Relaxed structures from a DFT study of As on Ga's site at the Ga core of the 30° Shockley partial in GaAs (F-43m)

They can include metastable forms and reference structures, such as a clean host or a free molecule. Learned potentials proposed many of the starting structures, and made any amorphous part.

The defect in the perfect supercell (As289Ga287, charge -2), relaxed in r2SCAN:
576
Lattice="20.8284 -19.6372 0 20.8284 19.6372 0 0 0 16.0337" pbc="T T T"
As 20.828 -17.182 0
Ga 23.141 -16.365 0.001
As 16.2 -13.906 0
As 23.14 -13.911 0
Ga 18.514 -13.089 0.002
Ga 25.452 -13.093 0.002
As 11.572 -10.635 -0.001
As 18.514 -10.636 0
As 25.452 -10.639 0.001
Ga 13.885 -9.817 0.001
Ga 20.827 -9.818 0.002
Ga 27.765 -9.82 0.003
As 13.886 -7.363 -0.001
As 20.826 -7.365 0
As 27.741 -7.365 0.013
Ga 9.258 -6.544 0
Ga 16.198 -6.545 0.001
Ga 23.138 -6.545 0.002
Ga 30.046 -6.543 0.027
As 9.258 -4.09 -0.001
As 16.2 -4.092 -0.001
As 23.142 -4.092 0
As 30.082 -4.089 0.001
As 37.03 -4.089 0
Ga 4.629 -3.272 0.001
Ga 11.571 -3.272 0.001
Ga 18.514 -3.274 0
Ga 25.455 -3.272 0.003
Ga 32.383 -3.234 0.028
As 4.63 -0.819 0
As 11.572 -0.819 -0.001
As 18.515 -0.821 -0.001
As 25.458 -0.818 0
As 32.391 -0.787 0.014
As 39.344 -0.816 -0.001
Ga 0 0.001 0.001
Ga 6.943 0 0.001
Ga 13.886 -0.001 0.001
Ga 20.828 -0.001 0
Ga 27.77 0.002 0.003
Ga 34.714 0.008 0.003
As 6.943 2.453 0
As 13.887 2.453 -0.001
As 20.829 2.453 -0.001
As 27.772 2.456 0
As 34.715 2.461 0.001
Ga 9.257 3.271 0.001
Ga 16.201 3.269 0
Ga 23.143 3.273 0
Ga 30.084 3.279 0.002
Ga 37.029 3.278 0.002
As 9.256 5.724 -0.001
As 16.203 5.722 0
As 23.144 5.727 -0.001
As 30.085 5.732 -0.001
Ga 11.57 6.541 0.002
Ga 18.516 6.544 0
Ga 25.457 6.547 0
Ga 32.399 6.549 0.001
As 11.57 8.996 0.001
As 18.518 8.998 -0.001
As 25.458 9.001 -0.002
Ga 13.894 9.784 0.01
Ga 20.831 9.819 0
Ga 27.771 9.822 0
As 20.835 12.273 0
As 27.773 12.275 -0.001
Ga 16.233 13.094 0.01
Ga 23.147 13.092 0
As 23.145 15.546 -0.001
Ga 18.517 16.366 0.002
As 13.949 12.226 0.106
Ga 19.67 -16.364 2.006
As 19.67 -13.91 2.005
As 26.613 -13.91 2.004
Ga 15.042 -13.088 2.006
Ga 21.983 -13.092 2.006
As 15.042 -10.635 2.004
As 21.983 -10.639 2.005
As 28.926 -10.638 2.004
Ga 10.414 -9.816 2.005
Ga 17.355 -9.818 2.005
Ga 24.295 -9.82 2.007
As 10.415 -7.363 2.003
As 17.355 -7.364 2.004
As 24.284 -7.366 2.011
As 31.239 -7.366 2.006
Ga 12.728 -6.544 2.004
Ga 19.668 -6.546 2.005
Ga 26.592 -6.545 2.016
Ga 33.55 -6.542 2.033
As 5.787 -4.09 2.003
As 12.729 -4.091 2.003
As 19.671 -4.093 2.003
As 26.611 -4.091 2.007
As 33.557 -4.088 2.006
Ga 8.101 -3.272 2.005
Ga 15.043 -3.273 2.005
Ga 21.984 -3.273 2.005
Ga 28.924 -3.27 2.008
Ga 35.872 -3.27 2.007
As 1.159 -0.817 2.004
As 8.101 -0.819 2.004
As 15.044 -0.819 2.003
As 21.986 -0.819 2.003
As 28.927 -0.815 2.007
As 35.871 -0.816 2.004
Ga 3.472 0.001 2.005
Ga 10.415 -0.001 2.005
Ga 17.358 -0.002 2.005
Ga 24.299 0 2.005
Ga 31.234 0.023 2.017
Ga 38.185 0.001 2.005
As 3.472 2.455 2.004
As 10.415 2.453 2.004
As 17.36 2.451 2.003
As 24.3 2.454 2.003
As 31.238 2.471 2.011
As 38.185 2.455 2.004
Ga 5.785 3.273 2.005
Ga 12.729 3.27 2.005
Ga 19.672 3.272 2.004
Ga 26.613 3.274 2.005
Ga 33.556 3.278 2.006
As 12.73 5.723 2.005
As 19.674 5.726 2.003
As 26.615 5.728 2.003
As 33.557 5.731 2.005
Ga 8.099 6.545 2.005
Ga 15.049 6.53 2.012
Ga 21.987 6.546 2.005
Ga 28.927 6.55 2.005
As 15.051 8.98 2.013
As 21.989 9 2.003
As 28.929 9.003 2.003
Ga 10.412 9.816 2.007
Ga 17.36 9.816 2.005
Ga 24.302 9.82 2.004
As 17.378 12.272 2.012
As 24.304 12.274 2.003
Ga 19.688 13.091 2.012
Ga 26.617 13.094 2.004
As 19.675 15.546 2.004
Ga 21.987 16.366 2.005
As 20.829 -17.183 4.008
Ga 23.142 -16.364 4.01
As 16.198 -13.91 4.008
As 23.143 -13.91 4.008
Ga 18.512 -13.091 4.01
Ga 25.456 -13.091 4.01
As 11.571 -10.634 4.008
As 18.512 -10.638 4.008
As 25.456 -10.637 4.009
Ga 13.884 -9.816 4.01
Ga 20.825 -9.819 4.01
Ga 27.769 -9.818 4.01
As 13.885 -7.363 4.008
As 20.82 -7.365 4.01
As 27.767 -7.364 4.009
Ga 9.259 -6.544 4.008
Ga 16.197 -6.545 4.009
Ga 23.131 -6.545 4.014
Ga 30.081 -6.545 4.012
As 9.258 -4.09 4.008
As 16.2 -4.092 4.008
As 23.14 -4.092 4.009
As 30.085 -4.091 4.009
As 37.03 -4.091 4.008
Ga 4.63 -3.271 4.009
Ga 11.572 -3.273 4.009
Ga 18.514 -3.275 4.009
Ga 25.453 -3.271 4.011
Ga 32.398 -3.269 4.012
As 4.63 -0.817 4.008
As 11.572 -0.819 4.008
As 18.516 -0.822 4.006
As 25.454 -0.817 4.01
As 32.397 -0.814 4.009
As 39.344 -0.818 4.008
Ga 0 0.001 4.01
Ga 6.943 0.001 4.009
Ga 13.886 -0.001 4.009
Ga 20.828 -0.001 4.009
Ga 27.768 0.002 4.011
Ga 34.712 0.002 4.01
As 6.943 2.455 4.008
As 13.887 2.452 4.008
As 20.831 2.453 4.007
As 27.77 2.457 4.009
As 34.713 2.456 4.008
Ga 9.257 3.273 4.009
Ga 16.203 3.264 4.011
Ga 23.144 3.273 4.009
Ga 30.081 3.284 4.015
Ga 37.027 3.274 4.009
As 9.257 5.727 4.008
As 16.206 5.715 4.012
As 23.146 5.726 4.007
As 30.083 5.736 4.01
Ga 11.572 6.544 4.01
Ga 18.517 6.543 4.009
Ga 25.458 6.547 4.009
Ga 32.398 6.55 4.01
As 11.572 8.999 4.008
As 18.518 8.998 4.007
As 25.46 9.001 4.007
Ga 13.887 9.815 4.009
Ga 20.832 9.818 4.009
Ga 27.772 9.822 4.008
As 13.889 12.271 4.019
As 20.841 12.272 4.012
As 27.776 12.275 4.006
Ga 16.203 13.092 4.009
Ga 23.152 13.093 4.011
As 23.146 15.547 4.008
Ga 18.516 16.365 4.01
Ga 19.67 -16.364 6.013
As 19.67 -13.91 6.012
As 26.615 -13.91 6.013
Ga 15.041 -13.091 6.014
Ga 21.984 -13.091 6.013
As 15.041 -10.637 6.012
As 21.984 -10.637 6.012
As 28.928 -10.637 6.013
Ga 10.414 -9.816 6.013
Ga 17.354 -9.818 6.014
Ga 24.297 -9.818 6.014
As 10.415 -7.362 6.012
As 17.352 -7.365 6.013
As 24.296 -7.364 6.013
As 31.242 -7.363 6.014
Ga 12.728 -6.545 6.013
Ga 19.663 -6.546 6.014
Ga 26.61 -6.545 6.015
Ga 33.558 -6.546 6.013
As 5.788 -4.09 6.011
As 12.729 -4.091 6.012
As 19.671 -4.093 6.012
As 26.613 -4.091 6.013
As 33.556 -4.091 6.015
Ga 8.101 -3.271 6.013
Ga 15.042 -3.274 6.013
Ga 21.983 -3.272 6.014
Ga 28.926 -3.272 6.015
Ga 35.87 -3.272 6.013
As 1.159 -0.818 6.012
As 8.101 -0.817 6.012
As 15.044 -0.821 6.012
As 21.985 -0.819 6.013
As 28.927 -0.817 6.013
As 35.871 -0.818 6.012
Ga 3.472 0.001 6.013
Ga 10.415 0.001 6.013
Ga 17.359 -0.008 6.012
Ga 24.297 0.002 6.014
Ga 31.241 0.003 6.015
Ga 38.184 0 6.013
As 17.363 2.443 6.01
As 3.473 2.455 6.012
As 10.416 2.454 6.012
As 24.3 2.456 6.013
As 31.241 2.457 6.013
As 38.185 2.454 6.012
Ga 5.786 3.274 6.014
Ga 12.729 3.271 6.013
Ga 19.673 3.27 6.012
Ga 26.613 3.275 6.014
Ga 33.555 3.275 6.014
As 12.731 5.725 6.012
As 19.676 5.724 6.011
As 26.615 5.729 6.012
As 33.556 5.729 6.012
Ga 8.1 6.546 6.014
Ga 15.045 6.541 6.013
Ga 21.988 6.544 6.012
Ga 28.926 6.554 6.014
As 15.047 8.995 6.01
As 21.991 8.998 6.01
As 28.928 9.006 6.013
Ga 10.414 9.819 6.014
Ga 17.36 9.818 6.012
Ga 24.303 9.819 6.012
As 17.364 12.272 6.01
As 24.311 12.273 6.01
Ga 19.677 13.092 6.013
Ga 26.621 13.094 6.012
As 19.674 15.546 6.012
Ga 21.988 16.365 6.013
As 20.828 -17.183 8.016
Ga 23.142 -16.364 8.017
As 16.199 -13.909 8.016
As 23.142 -13.91 8.016
Ga 18.512 -13.091 8.018
Ga 25.455 -13.091 8.018
As 11.571 -10.635 8.016
As 18.513 -10.637 8.016
As 25.455 -10.637 8.016
Ga 13.884 -9.817 8.017
Ga 20.826 -9.819 8.018
Ga 27.769 -9.818 8.018
As 13.884 -7.364 8.017
As 20.822 -7.365 8.015
As 27.767 -7.364 8.017
Ga 9.258 -6.544 8.018
Ga 16.196 -6.545 8.018
Ga 23.133 -6.545 8.015
Ga 30.082 -6.545 8.019
As 9.258 -4.09 8.016
As 16.199 -4.092 8.017
As 23.141 -4.092 8.016
As 30.085 -4.091 8.018
As 37.03 -4.092 8.015
Ga 4.631 -3.271 8.017
Ga 11.571 -3.272 8.017
Ga 18.513 -3.275 8.018
Ga 25.455 -3.271 8.018
Ga 32.398 -3.27 8.02
As 4.631 -0.817 8.016
As 11.572 -0.819 8.016
As 18.515 -0.822 8.017
As 25.456 -0.817 8.016
As 32.398 -0.815 8.018
As 39.343 -0.818 8.016
Ga 0 0.001 8.017
Ga 6.944 0.001 8.018
Ga 13.886 -0.001 8.018
Ga 20.827 -0.001 8.018
Ga 27.769 0.002 8.018
Ga 34.712 0.002 8.018
As 6.944 2.455 8.016
As 13.888 2.451 8.015
As 20.829 2.453 8.016
As 27.771 2.456 8.016
As 34.713 2.456 8.016
Ga 9.258 3.273 8.017
Ga 16.204 3.262 8.013
Ga 23.142 3.273 8.018
Ga 30.082 3.282 8.014
Ga 37.027 3.274 8.018
As 9.258 5.727 8.016
As 16.208 5.713 8.009
As 23.144 5.727 8.017
As 30.083 5.734 8.015
Ga 11.572 6.544 8.018
Ga 18.518 6.542 8.015
Ga 25.457 6.547 8.018
Ga 32.398 6.549 8.017
As 11.573 8.998 8.015
As 18.521 8.996 8.012
As 25.459 9.001 8.016
Ga 13.888 9.814 8.014
Ga 20.834 9.817 8.015
Ga 27.771 9.823 8.018
As 13.891 12.27 8.002
As 20.846 12.271 8.009
As 27.774 12.276 8.017
Ga 16.204 13.091 8.014
Ga 23.155 13.093 8.013
As 23.147 15.547 8.016
Ga 18.516 16.365 8.017
Ga 19.671 -16.364 10.022
As 19.67 -13.91 10.021
As 26.614 -13.91 10.02
Ga 15.041 -13.089 10.021
Ga 21.983 -13.092 10.022
As 15.042 -10.636 10.02
As 21.983 -10.638 10.02
As 28.927 -10.638 10.02
Ga 10.413 -9.816 10.022
Ga 17.355 -9.818 10.022
Ga 24.296 -9.819 10.021
As 10.415 -7.363 10.021
As 17.355 -7.364 10.021
As 24.286 -7.365 10.017
As 31.243 -7.366 10.021
Ga 12.728 -6.544 10.022
Ga 19.668 -6.546 10.021
Ga 26.595 -6.546 10.015
Ga 33.559 -6.548 9.997
As 5.788 -4.09 10.021
As 12.729 -4.091 10.02
As 19.671 -4.093 10.021
As 26.612 -4.091 10.02
As 33.559 -4.092 10.022
Ga 8.101 -3.272 10.022
Ga 15.042 -3.273 10.022
Ga 21.984 -3.273 10.022
Ga 28.926 -3.271 10.022
Ga 35.873 -3.271 10.02
As 1.159 -0.818 10.02
As 8.101 -0.819 10.02
As 15.044 -0.819 10.021
As 21.985 -0.819 10.021
As 28.928 -0.816 10.02
As 35.872 -0.817 10.021
Ga 3.472 0.001 10.021
Ga 10.415 -0.001 10.021
Ga 17.358 -0.003 10.023
Ga 24.298 0.001 10.022
Ga 31.236 0.019 10.015
Ga 38.186 0.001 10.022
As 3.472 2.455 10.02
As 10.416 2.452 10.02
As 17.36 2.45 10.02
As 24.3 2.455 10.021
As 31.239 2.469 10.017
As 38.185 2.455 10.021
Ga 5.785 3.273 10.021
Ga 12.729 3.27 10.021
Ga 19.672 3.272 10.022
Ga 26.613 3.275 10.022
Ga 33.556 3.277 10.021
As 12.731 5.723 10.02
As 19.674 5.725 10.02
As 26.614 5.728 10.02
As 33.556 5.731 10.02
Ga 8.099 6.545 10.022
Ga 15.05 6.526 10.01
Ga 21.987 6.546 10.022
Ga 28.927 6.55 10.022
As 15.056 8.973 10.002
As 21.989 9 10.02
As 28.928 9.003 10.02
Ga 10.413 9.816 10.019
Ga 17.363 9.815 10.017
Ga 24.302 9.82 10.021
As 17.385 12.27 10.003
As 24.305 12.274 10.02
Ga 19.691 13.091 10.01
Ga 26.617 13.094 10.022
As 19.675 15.546 10.02
Ga 21.988 16.366 10.021
As 13.959 12.219 11.919
As 20.829 -17.182 12.025
Ga 23.142 -16.365 12.026
As 16.199 -13.907 12.024
As 23.141 -13.911 12.024
Ga 18.513 -13.09 12.026
Ga 25.454 -13.093 12.026
As 11.571 -10.635 12.025
As 18.513 -10.636 12.025
As 25.454 -10.639 12.024
Ga 13.885 -9.817 12.026
Ga 20.826 -9.818 12.026
Ga 27.767 -9.82 12.025
As 13.886 -7.363 12.025
As 20.824 -7.365 12.024
As 27.748 -7.365 12.015
Ga 9.258 -6.544 12.026
Ga 16.198 -6.545 12.027
Ga 23.136 -6.545 12.026
Ga 30.055 -6.545 12.009
As 9.258 -4.09 12.025
As 16.2 -4.092 12.025
As 23.141 -4.092 12.025
As 30.084 -4.09 12.026
As 37.031 -4.092 12.022
Ga 4.629 -3.272 12.026
Ga 11.571 -3.272 12.026
Ga 18.514 -3.274 12.027
Ga 25.455 -3.272 12.026
Ga 32.388 -3.242 12.008
As 4.629 -0.818 12.024
As 11.572 -0.819 12.025
As 18.516 -0.821 12.025
As 25.456 -0.818 12.025
As 32.392 -0.794 12.015
As 39.345 -0.816 12.025
Ga 0.002 0.001 12.025
Ga 6.942 0 12.025
Ga 13.885 -0.001 12.026
Ga 20.829 0 12.027
Ga 27.77 0.002 12.026
Ga 34.714 0.005 12.025
As 6.943 2.453 12.024
As 13.887 2.453 12.024
As 20.83 2.453 12.024
As 27.771 2.456 12.025
As 34.714 2.459 12.024
Ga 9.257 3.271 12.025
Ga 16.201 3.269 12.025
Ga 23.143 3.273 12.026
Ga 30.083 3.279 12.026
Ga 37.028 3.277 12.025
As 9.256 5.724 12.025
As 16.202 5.722 12.024
As 23.145 5.727 12.025
As 30.084 5.733 12.025
Ga 11.57 6.542 12.025
Ga 18.515 6.543 12.025
Ga 25.458 6.547 12.026
Ga 32.399 6.549 12.026
As 11.573 8.997 12.022
As 18.518 8.998 12.022
As 25.459 9.001 12.024
Ga 13.9 9.781 12.005
Ga 20.831 9.819 12.025
Ga 27.772 9.821 12.026
As 20.833 12.273 12.023
As 27.774 12.275 12.025
Ga 16.237 13.09 12.006
Ga 23.146 13.092 12.025
As 23.144 15.546 12.024
Ga 18.517 16.366 12.025
Ga 19.676 -16.356 14.03
As 19.673 -13.904 14.029
As 26.604 -13.921 14.03
Ga 15.042 -13.089 14.031
Ga 21.986 -13.089 14.03
As 28.911 -10.659 14.03
As 15.043 -10.636 14.029
As 21.985 -10.636 14.029
Ga 10.414 -9.816 14.03
Ga 17.356 -9.818 14.031
Ga 24.297 -9.818 14.03
As 10.415 -7.363 14.029
As 17.356 -7.364 14.029
As 24.294 -7.364 14.029
As 31.099 -7.417 14.038
Ga 12.728 -6.545 14.03
Ga 19.668 -6.546 14.031
Ga 26.606 -6.545 14.031
As 33.545 -6.535 14.037
As 5.787 -4.09 14.028
As 12.729 -4.091 14.029
As 19.672 -4.093 14.029
As 26.612 -4.091 14.03
As 33.556 -3.929 14.038
Ga 8.1 -3.272 14.03
Ga 15.042 -3.273 14.03
Ga 21.985 -3.273 14.031
Ga 28.924 -3.27 14.031
Ga 35.897 -3.241 14.029
As 1.157 -0.82 14.029
As 8.101 -0.818 14.029
As 15.043 -0.819 14.029
As 21.987 -0.819 14.029
As 28.928 -0.816 14.03
As 35.886 -0.793 14.03
Ga 3.47 -0.003 14.03
Ga 10.414 0 14.03
Ga 17.358 -0.002 14.03
Ga 24.3 0 14.031
Ga 31.239 0.008 14.031
Ga 38.196 0.019 14.03
As 3.468 2.45 14.029
As 10.415 2.454 14.028
As 17.359 2.451 14.028
As 24.301 2.454 14.029
As 31.241 2.461 14.029
As 38.192 2.469 14.029
Ga 5.78 3.265 14.03
Ga 12.729 3.272 14.03
Ga 19.672 3.272 14.029
Ga 26.614 3.274 14.031
Ga 33.556 3.276 14.031
As 12.73 5.726 14.029
As 19.673 5.726 14.028
As 26.615 5.729 14.029
As 33.557 5.73 14.029
Ga 8.087 6.529 14.03
Ga 15.045 6.54 14.03
Ga 21.986 6.546 14.03
Ga 28.928 6.55 14.031
As 15.049 8.994 14.025
As 21.988 9 14.028
As 28.929 9.003 14.029
Ga 10.394 9.783 14.03
Ga 17.362 9.815 14.028
Ga 24.301 9.82 14.029
As 17.364 12.27 14.026
As 24.303 12.274 14.028
Ga 19.677 13.091 14.03
Ga 26.616 13.094 14.03
As 19.673 15.545 14.029
Ga 21.986 16.364 14.03
